Computed properties of Zr3CP (Cmcm)

This crystal was built from Sc3CP (Cmcm; itself a constructed crystal) by replacing Sc by Zr.

Method
Our DFT code relaxed the cell in r2SCAN, with our DFT code's soft PAW datasets, plane waves to 500 eV, Gaussian smearing of 0.1 eV. A copy was also relaxed with the hybrid HSE12 (our DFT code) and PBEsol (our DFT code).

Computing times, on virtual CPUs of a shared AMD EPYC server
Method | k-points | One run
r2SCAN (our DFT code) | 9×9×4 | 76 s on 1 CPU
PBEsol (our DFT code) | 9×9×4 | 62 s on 1 CPU
r2SCAN+SOC (our DFT code) | 9×9×4 | 2.1 min on 2 CPUs
r2SCAN-L (VASP) | 9×9×4 | not given
HSE12 (our DFT code) | 9×9×4 | 47 s on 8 CPUs
One run is the wall time to compute the 10-atom cell from scratch, at fixed geometry with those k-points, plus any analysis of its bands, orbitals and charges, which differs between methods.

The formation energy's elemental references include diamond-cubic C and orthorhombic P. HSE12 tends to make a metal's bands too wide and its moments too large, so a GGA is often nearer to measurement. HSE12 is a refit of the screened hybrid HSE06, with more exact exchange. The density of states is a broadened average over interpolated bands, and can be 20% or more from the value at the Fermi level itself.

Structure
{"space_group": "Cmcm (No. 63)", "abc_angstrom": [3.478, 11.047, 8.672], "angles": [90, 90, 90], "sites": [["C", "4a", 0, 0, 0], ["P", "4c", 0, 0.2533, 0.25], ["Zr", "4c", 0, 0.0653, 0.75], ["Zr", "8f", 0, 0.6328, 0.0577]]}

Stability
At 0 K, PBEsol finds no imaginary vibration at the zone centre.

Properties
Formation energy (eV/atom): r2SCAN gives −1.208, PBEsol gives −1.153
Volume per atom (Å³): r2SCAN gives 16.66, HSE12 gives 16.38, PBEsol gives 16.18
Bulk modulus (GPa): r2SCAN gives 166, PBEsol gives 171
Density of states at E_F (states/eV per atom): r2SCAN gives 0.39, HSE12 gives 0.30, PBEsol gives 0.41
Shear modulus (GPa): r2SCAN gives 105, PBEsol gives 105
Debye temperature from elasticity (K): r2SCAN gives 527, PBEsol gives 525

It has no band gap in r2SCAN, and the states at the Fermi level are mainly Zr d. It has none in HSE12 either.